Relaxed structures from a DFT study of Mg(EtCp)2 adsorbed on bare Cu(111)

They can include metastable forms and reference structures, such as a clean host or a free molecule. Learned potentials proposed many of the starting structures, and made any amorphous part.

A slab (C14Cu108H18Mg), relaxed in r2SCAN+rVV10 with the first 54 atoms held:
141
Lattice="13.0813 0 0 -6.5407 11.3288 0 0 0 30" pbc="T T F"
Cu 2.907 0 5
Cu 7.267 0 5
Cu 11.628 0 5
Cu 0.727 1.259 5
Cu 5.087 1.259 5
Cu 9.448 1.259 5
Cu -1.454 2.518 5
Cu 2.907 2.518 5
Cu 7.267 2.518 5
Cu 0.727 3.776 5
Cu 5.087 3.776 5
Cu 9.448 3.776 5
Cu -1.454 5.035 5
Cu 2.907 5.035 5
Cu 7.267 5.035 5
Cu -3.634 6.294 5
Cu 0.727 6.294 5
Cu 5.087 6.294 5
Cu -1.454 7.553 5
Cu 2.907 7.553 5
Cu 7.267 7.553 5
Cu -3.634 8.811 5
Cu 0.727 8.811 5
Cu 5.087 8.811 5
Cu -5.814 10.07 5
Cu -1.454 10.07 5
Cu 2.907 10.07 5
Cu 1.454 0 7.056
Cu 5.814 0 7.056
Cu 10.174 0 7.056
Cu -0.727 1.259 7.056
Cu 3.634 1.259 7.056
Cu 7.994 1.259 7.056
Cu 1.454 2.518 7.056
Cu 5.814 2.518 7.056
Cu 10.174 2.518 7.056
Cu -0.727 3.776 7.056
Cu 3.634 3.776 7.056
Cu 7.994 3.776 7.056
Cu -2.907 5.035 7.056
Cu 1.454 5.035 7.056
Cu 5.814 5.035 7.056
Cu -0.727 6.294 7.056
Cu 3.634 6.294 7.056
Cu 7.994 6.294 7.056
Cu -2.907 7.553 7.056
Cu 1.454 7.553 7.056
Cu 5.814 7.553 7.056
Cu -5.087 8.811 7.056
Cu -0.727 8.811 7.056
Cu 3.634 8.811 7.056
Cu -2.907 10.07 7.056
Cu 1.454 10.07 7.056
Cu 5.814 10.07 7.056
Cu 2.179 1.246 9.094
Cu 6.527 1.229 9.145
Cu 10.9 1.245 9.09
Cu -0.005 2.507 9.097
Cu 4.363 2.49 9.118
Cu 8.708 2.502 9.105
Cu 2.174 3.771 9.09
Cu 6.53 3.758 9.1
Cu 10.889 3.762 9.101
Cu -0.01 5.022 9.093
Cu 4.35 5.028 9.095
Cu 8.71 5.016 9.08
Cu -2.196 6.276 9.088
Cu 2.173 6.284 9.094
Cu 6.528 6.276 9.071
Cu -0.013 7.545 9.094
Cu 4.359 7.539 9.101
Cu 8.718 7.535 9.067
Cu -2.184 8.815 9.133
Cu 2.171 8.804 9.095
Cu 6.533 8.801 9.085
Cu -4.363 10.05 9.101
Cu 4.359 10.061 9.09
Cu -2.172 11.313 9.142
Cu 2.158 11.319 9.118
Cu 6.538 11.318 9.096
Cu -0.021 10.078 9.168
Cu 0.709 1.247 11.138
Cu 9.485 1.264 11.118
Cu 2.867 2.523 11.114
Cu 7.268 2.534 11.131
Cu 11.628 2.507 11.139
Cu 0.711 3.766 11.138
Cu 5.068 3.8 11.119
Cu -1.468 5.011 11.137
Cu 2.894 5.026 11.139
Cu 7.256 5.034 11.133
Cu 0.717 6.262 11.125
Cu 9.425 6.267 11.124
Cu -1.477 7.497 11.115
Cu 2.91 7.527 11.133
Cu 7.244 7.536 11.086
Cu -3.688 8.756 11.148
Cu 0.738 8.762 11.113
Cu 5.086 8.794 11.138
Cu 2.938 10.038 11.118
Cu 7.247 10.049 11.139
Cu -3.689 11.308 11.115
Cu 5.088 11.314 11.136
Cu 5.047 1.27 11.211
Cu 9.439 3.774 11.154
Cu 5.087 6.285 11.158
Cu 0.801 11.318 11.24
Cu -1.514 10.005 11.267
C 4.932 0.688 13.301
C 6.288 1.122 13.286
Mg 7.928 6.444 13.347
H 0.856 8.329 13.279
H 6.621 2.146 13.415
C 0.585 11.297 13.417
H 4.08 1.317 13.525
C -1.597 10.582 13.461
C -0.255 10.154 13.588
H 8.176 0.001 13.681
H -1.578 7.67 13.657
H -2.466 9.994 13.728
H 8.873 3.248 13.854
C 0.228 8.813 14.052
C -0.869 7.85 14.474
H -0.445 6.885 14.752
C 8.941 3.133 14.943
H 0.92 8.982 14.885
H 6.45 8.412 15.097
H 8.897 2.066 15.171
H 9.926 3.496 15.243
C 7.095 7.553 15.21
H 6.849 3.496 15.345
H 5.658 5.845 15.272
C 6.68 6.199 15.291
C 8.509 7.575 15.282
H -1.43 8.239 15.326
H -3.951 8.458 15.252
C 7.831 5.375 15.423
C 8.965 6.235 15.407
H -3.085 5.927 15.503
C 7.823 3.892 15.65
H 7.893 3.701 16.728

A slab (C14Cu108H18Mg), relaxed in r2SCAN+rVV10 with the first 54 atoms held:
141
Lattice="13.0813 0 0 -6.5407 11.3288 0 0 0 30" pbc="T T F"
Cu 2.907 0 5
Cu 7.267 0 5
Cu 11.628 0 5
Cu 0.727 1.259 5
Cu 5.087 1.259 5
Cu 9.448 1.259 5
Cu -1.454 2.518 5
Cu 2.907 2.518 5
Cu 7.267 2.518 5
Cu 0.727 3.776 5
Cu 5.087 3.776 5
Cu 9.448 3.776 5
Cu -1.454 5.035 5
Cu 2.907 5.035 5
Cu 7.267 5.035 5
Cu -3.634 6.294 5
Cu 0.727 6.294 5
Cu 5.087 6.294 5
Cu -1.454 7.553 5
Cu 2.907 7.553 5
Cu 7.267 7.553 5
Cu -3.634 8.811 5
Cu 0.727 8.811 5
Cu 5.087 8.811 5
Cu -5.814 10.07 5
Cu -1.454 10.07 5
Cu 2.907 10.07 5
Cu 1.454 0 7.056
Cu 5.814 0 7.056
Cu 10.174 0 7.056
Cu -0.727 1.259 7.056
Cu 3.634 1.259 7.056
Cu 7.994 1.259 7.056
Cu 1.454 2.518 7.056
Cu 5.814 2.518 7.056
Cu 10.174 2.518 7.056
Cu -0.727 3.776 7.056
Cu 3.634 3.776 7.056
Cu 7.994 3.776 7.056
Cu -2.907 5.035 7.056
Cu 1.454 5.035 7.056
Cu 5.814 5.035 7.056
Cu -0.727 6.294 7.056
Cu 3.634 6.294 7.056
Cu 7.994 6.294 7.056
Cu -2.907 7.553 7.056
Cu 1.454 7.553 7.056
Cu 5.814 7.553 7.056
Cu -5.087 8.811 7.056
Cu -0.727 8.811 7.056
Cu 3.634 8.811 7.056
Cu -2.907 10.07 7.056
Cu 1.454 10.07 7.056
Cu 5.814 10.07 7.056
Cu 2.173 1.243 9.1
Cu 6.532 1.238 9.072
Cu 10.893 1.253 9.088
Cu -0.011 2.509 9.088
Cu 4.348 2.501 9.075
Cu 8.712 2.503 9.088
Cu 2.175 3.759 9.103
Cu 6.526 3.763 9.068
Cu 10.892 3.767 9.093
Cu -0.003 5.023 9.094
Cu 4.352 5.014 9.088
Cu 8.703 5.024 9.099
Cu -2.192 6.286 9.094
Cu 2.177 6.28 9.096
Cu 6.54 6.291 9.125
Cu 0 7.542 9.09
Cu 4.363 7.54 9.1
Cu -2.207 8.8 9.126
Cu 2.177 8.798 9.096
Cu 6.552 8.796 9.147
Cu -4.376 10.041 9.147
Cu -0.004 10.056 9.096
Cu 4.36 10.056 9.098
Cu -2.19 11.309 9.092
Cu 2.17 11.316 9.101
Cu 6.543 11.301 9.118
Cu 8.703 7.561 9.165
Cu 2.919 0.019 11.12
Cu 11.584 0.012 11.111
Cu 5.082 1.246 11.117
Cu 9.43 1.245 11.135
Cu 0.712 1.284 11.115
Cu 7.252 2.491 11.096
Cu 11.616 2.507 11.133
Cu 5.069 3.747 11.124
Cu 9.436 3.744 11.128
Cu 0.717 3.766 11.14
Cu -1.45 5.01 11.123
Cu 2.891 5.01 11.141
Cu 7.241 4.963 11.139
Cu 5.039 6.247 11.122
Cu 9.453 6.237 11.111
Cu 0.727 6.273 11.133
Cu -1.425 7.526 11.112
Cu 2.89 7.533 11.138
Cu 0.728 8.798 11.136
Cu 5.042 8.797 11.127
Cu -1.427 10.072 11.126
Cu 2.886 10.058 11.139
Cu 2.908 2.51 11.16
Cu 7.219 7.466 11.242
Cu 7.238 10.099 11.218
Cu 0.717 11.323 11.154
Cu -3.58 8.806 11.266
Mg 5.842 2.482 13.343
H -3.347 5.972 13.288
C 6.772 9.046 13.296
C -5.248 9.991 13.318
C 7.341 7.734 13.399
H 5.722 9.277 13.438
C -4.016 9.254 13.456
H -5.356 11.047 13.531
H -1.508 7.716 13.556
C -4.324 7.877 13.562
H 6.783 6.851 13.688
H -3.066 9.703 13.716
H 8.979 1.132 13.788
H 9.476 3.6 13.79
C -3.413 6.785 14.035
H 10.84 2.644 14.363
C -2.011 7.237 14.407
C 9.815 2.94 14.597
C 8.91 1.723 14.715
H -1.398 6.387 14.707
H 9.189 6.311 14.901
H 6.519 0.04 15.033
C 7.472 2.053 14.998
C 6.416 1.112 15.137
C 6.913 3.341 15.219
H 7.455 4.276 15.197
H -2.031 7.957 15.228
H 9.283 1.063 15.506
C 5.222 1.81 15.457
C 5.527 3.193 15.505
H 9.827 3.52 15.524
H 4.256 1.364 15.643
H 4.837 3.991 15.738

A slab (C14Cu108H18Mg), relaxed in r2SCAN+rVV10 with the first 54 atoms held:
141
Lattice="13.0813 0 0 -6.5407 11.3288 0 0 0 30" pbc="T T F"
Cu 2.907 0 5
Cu 7.267 0 5
Cu 11.628 0 5
Cu 0.727 1.259 5
Cu 5.087 1.259 5
Cu 9.448 1.259 5
Cu -1.454 2.518 5
Cu 2.907 2.518 5
Cu 7.267 2.518 5
Cu 0.727 3.776 5
Cu 5.087 3.776 5
Cu 9.448 3.776 5
Cu -1.454 5.035 5
Cu 2.907 5.035 5
Cu 7.267 5.035 5
Cu -3.634 6.294 5
Cu 0.727 6.294 5
Cu 5.087 6.294 5
Cu -1.454 7.553 5
Cu 2.907 7.553 5
Cu 7.267 7.553 5
Cu -3.634 8.811 5
Cu 0.727 8.811 5
Cu 5.087 8.811 5
Cu -5.814 10.07 5
Cu -1.454 10.07 5
Cu 2.907 10.07 5
Cu 1.454 0 7.056
Cu 5.814 0 7.056
Cu 10.174 0 7.056
Cu -0.727 1.259 7.056
Cu 3.634 1.259 7.056
Cu 7.994 1.259 7.056
Cu 1.454 2.518 7.056
Cu 5.814 2.518 7.056
Cu 10.174 2.518 7.056
Cu -0.727 3.776 7.056
Cu 3.634 3.776 7.056
Cu 7.994 3.776 7.056
Cu -2.907 5.035 7.056
Cu 1.454 5.035 7.056
Cu 5.814 5.035 7.056
Cu -0.727 6.294 7.056
Cu 3.634 6.294 7.056
Cu 7.994 6.294 7.056
Cu -2.907 7.553 7.056
Cu 1.454 7.553 7.056
Cu 5.814 7.553 7.056
Cu -5.087 8.811 7.056
Cu -0.727 8.811 7.056
Cu 3.634 8.811 7.056
Cu -2.907 10.07 7.056
Cu 1.454 10.07 7.056
Cu 5.814 10.07 7.056
Cu 2.163 1.249 9.123
Cu 6.539 1.245 9.098
Cu 10.89 1.24 9.087
Cu -0.002 2.502 9.121
Cu 4.361 2.505 9.092
Cu 8.714 2.505 9.101
Cu 2.166 3.761 9.117
Cu 6.539 3.763 9.098
Cu 10.89 3.769 9.088
Cu -0.006 5.014 9.111
Cu 4.357 5.021 9.095
Cu 8.713 5.025 9.101
Cu -2.191 6.289 9.093
Cu 2.172 6.282 9.096
Cu 6.534 6.281 9.099
Cu -0.011 7.542 9.095
Cu 4.352 7.536 9.099
Cu 8.711 7.542 9.1
Cu -2.189 8.802 9.1
Cu 2.17 8.797 9.098
Cu 6.529 8.796 9.094
Cu 4.35 10.048 9.091
Cu -4.369 10.058 9.098
Cu -0.008 10.058 9.099
Cu -2.186 11.319 9.098
Cu 2.172 11.312 9.1
Cu 6.538 11.327 9.118
Cu 5.091 1.235 11.136
Cu 9.426 1.233 11.141
Cu 2.942 2.504 11.123
Cu 7.258 2.498 11.143
Cu 11.57 2.501 11.09
Cu 5.092 3.762 11.137
Cu 9.426 3.763 11.145
Cu -1.483 5.026 11.119
Cu 2.91 5.029 11.123
Cu 7.257 5.018 11.142
Cu 0.712 6.288 11.128
Cu 5.08 6.278 11.141
Cu 9.432 6.279 11.142
Cu -1.468 7.536 11.139
Cu 2.897 7.538 11.137
Cu 7.254 7.531 11.141
Cu -3.646 8.79 11.141
Cu 0.714 8.793 11.139
Cu 5.073 8.789 11.142
Cu -1.462 10.048 11.143
Cu 2.891 10.045 11.143
Cu 7.254 10.034 11.127
Cu -3.632 11.297 11.13
Cu 0.717 11.306 11.142
Cu 5.054 11.296 11.113
Cu 0.714 1.238 11.21
Cu 0.713 3.767 11.185
H -0.382 1.144 13.406
C 0.513 1.742 13.54
H 2.938 5.252 13.51
H -0.31 3.832 13.578
C 0.548 3.176 13.669
H 0.581 6.046 13.736
H 2.086 0.207 13.948
C 1.789 1.247 13.931
C 1.836 3.552 14.139
C 2.597 2.357 14.288
H 10.737 2.45 14.267
C 2.335 4.942 14.383
H 3.639 2.314 14.575
H 9.26 3.349 14.585
C 1.239 5.972 14.609
H 1.667 6.963 14.77
C 10.042 2.751 15.056
H 3.038 4.934 15.222
H 9.575 1.845 15.446
H 0.62 5.717 15.474
H -1.953 4.481 15.745
Mg 0.78 2.244 15.8
C 10.744 3.541 16.157
H 11.396 0.654 16.496
C -1.218 2.808 16.843
C 12.042 1.402 16.931
H 10.002 3.835 16.909
C -0.141 3.412 17.549
C 0.134 1.139 17.693
H 0.001 4.475 17.685
H 0.516 0.163 17.952
C 0.69 2.385 18.078
H 1.571 2.529 18.688

A slab (C14Cu108H18Mg), relaxed in r2SCAN+rVV10 with the first 54 atoms held:
141
Lattice="13.0813 0 0 -6.5407 11.3288 0 0 0 30" pbc="T T F"
Cu 2.907 0 5
Cu 7.267 0 5
Cu 11.628 0 5
Cu 0.727 1.259 5
Cu 5.087 1.259 5
Cu 9.448 1.259 5
Cu -1.454 2.518 5
Cu 2.907 2.518 5
Cu 7.267 2.518 5
Cu 0.727 3.776 5
Cu 5.087 3.776 5
Cu 9.448 3.776 5
Cu -1.454 5.035 5
Cu 2.907 5.035 5
Cu 7.267 5.035 5
Cu -3.634 6.294 5
Cu 0.727 6.294 5
Cu 5.087 6.294 5
Cu -1.454 7.553 5
Cu 2.907 7.553 5
Cu 7.267 7.553 5
Cu -3.634 8.811 5
Cu 0.727 8.811 5
Cu 5.087 8.811 5
Cu -5.814 10.07 5
Cu -1.454 10.07 5
Cu 2.907 10.07 5
Cu 1.454 0 7.056
Cu 5.814 0 7.056
Cu 10.174 0 7.056
Cu -0.727 1.259 7.056
Cu 3.634 1.259 7.056
Cu 7.994 1.259 7.056
Cu 1.454 2.518 7.056
Cu 5.814 2.518 7.056
Cu 10.174 2.518 7.056
Cu -0.727 3.776 7.056
Cu 3.634 3.776 7.056
Cu 7.994 3.776 7.056
Cu -2.907 5.035 7.056
Cu 1.454 5.035 7.056
Cu 5.814 5.035 7.056
Cu -0.727 6.294 7.056
Cu 3.634 6.294 7.056
Cu 7.994 6.294 7.056
Cu -2.907 7.553 7.056
Cu 1.454 7.553 7.056
Cu 5.814 7.553 7.056
Cu -5.087 8.811 7.056
Cu -0.727 8.811 7.056
Cu 3.634 8.811 7.056
Cu -2.907 10.07 7.056
Cu 1.454 10.07 7.056
Cu 5.814 10.07 7.056
Cu 2.171 1.25 9.092
Cu 6.536 1.248 9.095
Cu 10.894 1.246 9.1
Cu -0.009 2.507 9.099
Cu 4.352 2.507 9.095
Cu 8.713 2.502 9.1
Cu 2.172 3.767 9.098
Cu 6.533 3.761 9.1
Cu 10.89 3.761 9.094
Cu -0.007 5.021 9.093
Cu 4.353 5.022 9.1
Cu 8.712 5.018 9.093
Cu -2.183 6.287 9.111
Cu 2.177 6.282 9.094
Cu 6.533 6.276 9.095
Cu -0.015 7.539 9.11
Cu 4.356 7.539 9.1
Cu 8.713 7.541 9.102
Cu -2.186 8.796 9.142
Cu 2.178 8.798 9.094
Cu 6.531 8.797 9.095
Cu -4.368 10.053 9.103
Cu -0.009 10.059 9.101
Cu 4.355 10.057 9.1
Cu -2.185 11.314 9.104
Cu 2.177 11.316 9.096
Cu 6.533 11.318 9.095
Cu 0.71 1.242 11.134
Cu 9.439 1.242 11.142
Cu 5.084 1.257 11.129
Cu 2.896 2.504 11.132
Cu 7.26 2.502 11.144
Cu 11.616 2.495 11.141
Cu 0.718 3.752 11.141
Cu 5.078 3.76 11.141
Cu 9.437 3.754 11.139
Cu -1.457 4.996 11.122
Cu 2.9 5.013 11.141
Cu 7.254 5.013 11.141
Cu 0.731 6.258 11.121
Cu 5.074 6.272 11.14
Cu 9.425 6.259 11.116
Cu 2.9 7.531 11.138
Cu 7.237 7.527 11.129
Cu 0.738 8.796 11.115
Cu 5.072 8.791 11.141
Cu 2.899 10.053 11.14
Cu 7.238 10.053 11.13
Cu -3.654 11.322 11.113
Cu 0.73 11.324 11.131
Cu 5.073 11.311 11.14
Cu -1.454 7.523 11.194
Cu -3.676 8.791 11.159
Cu -1.447 10.076 11.159
H 2.696 0.124 13.319
H -2.595 6.477 13.7
C -2.391 7.538 13.75
H -0.154 7.634 13.682
C -1.105 8.148 13.731
H 4.927 1.097 13.894
C -3.359 8.571 13.928
C -1.289 9.556 13.901
H -4.428 8.427 14.003
C -2.681 9.82 14.037
H -0.495 10.287 13.963
C -3.33 11.151 14.254
C 4.164 0.933 14.662
H 3.627 1.873 14.789
H -4.142 11.049 14.983
H 4.675 0.698 15.6
Mg -2.017 8.499 15.86
H -5.27 9.385 16.315
C -5.403 9.591 17.38
H 6.872 10.319 17.482
H -3.852 11.081 17.576
H -1.336 6.243 17.722
H -3.862 7.145 17.821
C -1.636 7.28 17.76
C -2.975 7.761 17.812
C -0.77 8.401 17.786
H 0.31 8.373 17.77
H 7.35 8.666 17.855
C -2.942 9.181 17.876
C -1.575 9.569 17.852
H -1.214 10.587 17.902
C -4.114 10.11 18.01
H -4.294 10.303 19.074

A slab (C14Cu108H18Mg), relaxed in r2SCAN+rVV10 with the first 54 atoms held:
141
Lattice="13.0813 0 0 -6.5407 11.3288 0 0 0 30" pbc="T T F"
Cu 2.907 0 5
Cu 7.267 0 5
Cu 11.628 0 5
Cu 0.727 1.259 5
Cu 5.087 1.259 5
Cu 9.448 1.259 5
Cu -1.454 2.518 5
Cu 2.907 2.518 5
Cu 7.267 2.518 5
Cu 0.727 3.776 5
Cu 5.087 3.776 5
Cu 9.448 3.776 5
Cu -1.454 5.035 5
Cu 2.907 5.035 5
Cu 7.267 5.035 5
Cu -3.634 6.294 5
Cu 0.727 6.294 5
Cu 5.087 6.294 5
Cu -1.454 7.553 5
Cu 2.907 7.553 5
Cu 7.267 7.553 5
Cu -3.634 8.811 5
Cu 0.727 8.811 5
Cu 5.087 8.811 5
Cu -5.814 10.07 5
Cu -1.454 10.07 5
Cu 2.907 10.07 5
Cu 1.454 0 7.056
Cu 5.814 0 7.056
Cu 10.174 0 7.056
Cu -0.727 1.259 7.056
Cu 3.634 1.259 7.056
Cu 7.994 1.259 7.056
Cu 1.454 2.518 7.056
Cu 5.814 2.518 7.056
Cu 10.174 2.518 7.056
Cu -0.727 3.776 7.056
Cu 3.634 3.776 7.056
Cu 7.994 3.776 7.056
Cu -2.907 5.035 7.056
Cu 1.454 5.035 7.056
Cu 5.814 5.035 7.056
Cu -0.727 6.294 7.056
Cu 3.634 6.294 7.056
Cu 7.994 6.294 7.056
Cu -2.907 7.553 7.056
Cu 1.454 7.553 7.056
Cu 5.814 7.553 7.056
Cu -5.087 8.811 7.056
Cu -0.727 8.811 7.056
Cu 3.634 8.811 7.056
Cu -2.907 10.07 7.056
Cu 1.454 10.07 7.056
Cu 5.814 10.07 7.056
Cu 10.895 1.239 9.103
Cu 2.168 1.251 9.067
Cu 6.528 1.252 9.088
Cu -0.016 2.501 9.085
Cu 4.344 2.507 9.1
Cu 8.712 2.503 9.097
Cu 2.166 3.764 9.1
Cu 6.533 3.766 9.094
Cu 10.891 3.756 9.09
Cu -0.002 5.036 9.117
Cu 4.348 5.03 9.094
Cu 8.715 5.022 9.096
Cu -2.18 6.284 9.101
Cu 6.538 6.285 9.091
Cu 0.01 7.538 9.149
Cu 4.332 7.543 9.129
Cu 8.716 7.542 9.1
Cu -2.184 8.798 9.105
Cu 2.167 8.785 9.146
Cu 6.538 8.798 9.095
Cu 0.001 10.043 9.117
Cu -4.37 10.053 9.075
Cu 4.356 10.054 9.101
Cu -2.187 11.323 9.081
Cu 2.171 11.312 9.093
Cu 6.53 11.311 9.077
Cu 2.16 6.302 9.168
Cu 7.256 0.024 11.111
Cu 0.706 1.234 11.112
Cu 5.072 1.252 11.13
Cu 9.438 1.252 11.141
Cu 7.255 2.511 11.135
Cu 11.61 2.492 11.14
Cu 0.705 3.713 11.121
Cu 5.083 3.752 11.125
Cu 9.427 3.753 11.138
Cu -1.506 4.989 11.116
Cu 2.911 4.976 11.113
Cu 7.263 5.017 11.133
Cu 5.109 6.269 11.116
Cu 9.427 6.277 11.138
Cu -1.498 7.54 11.136
Cu 7.265 7.54 11.14
Cu 5.114 8.813 11.129
Cu -1.495 10.084 11.114
Cu 2.923 10.095 11.118
Cu 7.266 10.062 11.139
Cu -3.652 11.318 11.087
Cu 2.884 2.472 11.154
Cu 0.673 6.204 11.241
Cu -3.659 8.809 11.152
Cu 0.702 8.844 11.214
Cu 5.096 11.317 11.162
Cu 2.95 7.552 11.27
Mg 1.53 0.11 13.344
H 3.187 4.684 13.323
C 0.157 7.674 13.296
C 1.187 8.655 13.317
C 0.766 6.385 13.41
H -0.902 7.874 13.423
H 4.991 6.478 13.539
C 2.441 7.958 13.467
H 1.042 9.706 13.54
C 2.176 6.573 13.579
H -1.801 10.334 13.646
H 0.234 5.482 13.682
H 3.375 8.438 13.729
H 5.193 1.47 13.82
C 3.117 5.508 14.058
H 6.585 0.516 14.317
C 4.513 5.996 14.402
C 5.553 0.763 14.577
C -1.862 10.849 14.623
H 5.152 5.163 14.699
H 2.657 5.044 14.939
C -3.3 11.129 14.954
H 3.148 2.026 15.078
H -4.181 9.084 15.084
C 2.642 1.074 15.154
H 4.491 6.722 15.217
C -4.315 10.154 15.156
H -1.459 10.138 15.353
C 1.274 0.886 15.491
H 5.56 1.279 15.54
C -5.523 10.82 15.496
H 0.563 1.665 15.727
H 6.616 10.347 15.733

A slab (C14Cu108H18Mg), relaxed in r2SCAN+rVV10 with the first 54 atoms held:
141
Lattice="13.0813 0 0 -6.5407 11.3288 0 0 0 30" pbc="T T F"
Cu 2.907 0 5
Cu 7.267 0 5
Cu 11.628 0 5
Cu 0.727 1.259 5
Cu 5.087 1.259 5
Cu 9.448 1.259 5
Cu -1.454 2.518 5
Cu 2.907 2.518 5
Cu 7.267 2.518 5
Cu 0.727 3.776 5
Cu 5.087 3.776 5
Cu 9.448 3.776 5
Cu -1.454 5.035 5
Cu 2.907 5.035 5
Cu 7.267 5.035 5
Cu -3.634 6.294 5
Cu 0.727 6.294 5
Cu 5.087 6.294 5
Cu -1.454 7.553 5
Cu 2.907 7.553 5
Cu 7.267 7.553 5
Cu -3.634 8.811 5
Cu 0.727 8.811 5
Cu 5.087 8.811 5
Cu -5.814 10.07 5
Cu -1.454 10.07 5
Cu 2.907 10.07 5
Cu 1.454 0 7.056
Cu 5.814 0 7.056
Cu 10.174 0 7.056
Cu -0.727 1.259 7.056
Cu 3.634 1.259 7.056
Cu 7.994 1.259 7.056
Cu 1.454 2.518 7.056
Cu 5.814 2.518 7.056
Cu 10.174 2.518 7.056
Cu -0.727 3.776 7.056
Cu 3.634 3.776 7.056
Cu 7.994 3.776 7.056
Cu -2.907 5.035 7.056
Cu 1.454 5.035 7.056
Cu 5.814 5.035 7.056
Cu -0.727 6.294 7.056
Cu 3.634 6.294 7.056
Cu 7.994 6.294 7.056
Cu -2.907 7.553 7.056
Cu 1.454 7.553 7.056
Cu 5.814 7.553 7.056
Cu -5.087 8.811 7.056
Cu -0.727 8.811 7.056
Cu 3.634 8.811 7.056
Cu -2.907 10.07 7.056
Cu 1.454 10.07 7.056
Cu 5.814 10.07 7.056
Cu 2.174 1.248 9.099
Cu 6.532 1.239 9.091
Cu 10.896 1.246 9.101
Cu -0.008 2.504 9.101
Cu 4.353 2.503 9.101
Cu 8.718 2.513 9.117
Cu 2.177 3.764 9.098
Cu 6.53 3.762 9.093
Cu 10.886 3.761 9.133
Cu -0.004 5.022 9.096
Cu 4.355 5.023 9.101
Cu 8.719 5.011 9.117
Cu -2.186 6.283 9.094
Cu 2.178 6.28 9.097
Cu 6.532 6.286 9.093
Cu -0.004 7.54 9.096
Cu 4.354 7.541 9.101
Cu 8.711 7.541 9.096
Cu -2.191 8.803 9.094
Cu 2.173 8.797 9.1
Cu 6.532 8.802 9.1
Cu -4.37 10.06 9.099
Cu -0.009 10.054 9.1
Cu 4.351 10.056 9.097
Cu -2.189 11.316 9.099
Cu 2.169 11.312 9.092
Cu 6.535 11.316 9.099
Cu 0.724 1.232 11.141
Cu 5.071 1.237 11.142
Cu 9.434 1.214 11.114
Cu 2.896 2.498 11.142
Cu 7.232 2.488 11.114
Cu 11.637 2.479 11.149
Cu 0.724 3.756 11.134
Cu 5.069 3.756 11.143
Cu -1.442 5.04 11.121
Cu 2.897 5.016 11.142
Cu 7.23 5.024 11.114
Cu 0.73 6.283 11.132
Cu 5.069 6.278 11.144
Cu 9.437 6.296 11.116
Cu 2.897 7.535 11.142
Cu 7.254 7.536 11.14
Cu -1.457 7.556 11.12
Cu -3.646 8.8 11.139
Cu 0.72 8.797 11.142
Cu 5.077 8.79 11.141
Cu 2.897 10.045 11.142
Cu 7.258 10.049 11.142
Cu -1.464 10.057 11.14
Cu -3.644 11.309 11.14
Cu 0.714 11.307 11.14
Cu 5.082 11.296 11.134
Cu 9.434 3.751 11.219
H 8.46 3.641 13.421
C 9.528 3.798 13.536
H 0.169 5.902 13.598
H -3.392 6.037 13.621
C -2.912 5.071 13.723
H -1.618 7.638 13.75
H 10.297 1.723 13.881
C 10.477 2.789 13.887
C -1.582 4.848 14.166
H 7.32 5.569 14.24
C -1.403 3.435 14.266
C -0.538 5.887 14.444
H -0.479 2.943 14.538
C -1.094 7.288 14.647
H 5.991 6.62 14.701
H -0.291 7.999 14.844
C 6.639 5.819 15.059
H 6.011 4.945 15.244
H 0.058 5.58 15.31
H -1.801 7.323 15.481
Mg 9.979 4.056 15.803
H 8.006 7.131 16.088
C 7.398 6.248 16.312
H 7.163 3.288 16.59
C 8.28 5.194 16.92
C 8.025 3.798 16.997
H 6.673 6.574 17.068
C 9.513 5.429 17.587
C 9.087 3.18 17.713
H -3.106 6.398 17.72
H 9.162 2.13 17.953
C 10.011 4.191 18.08
H -2.167 4.052 18.656
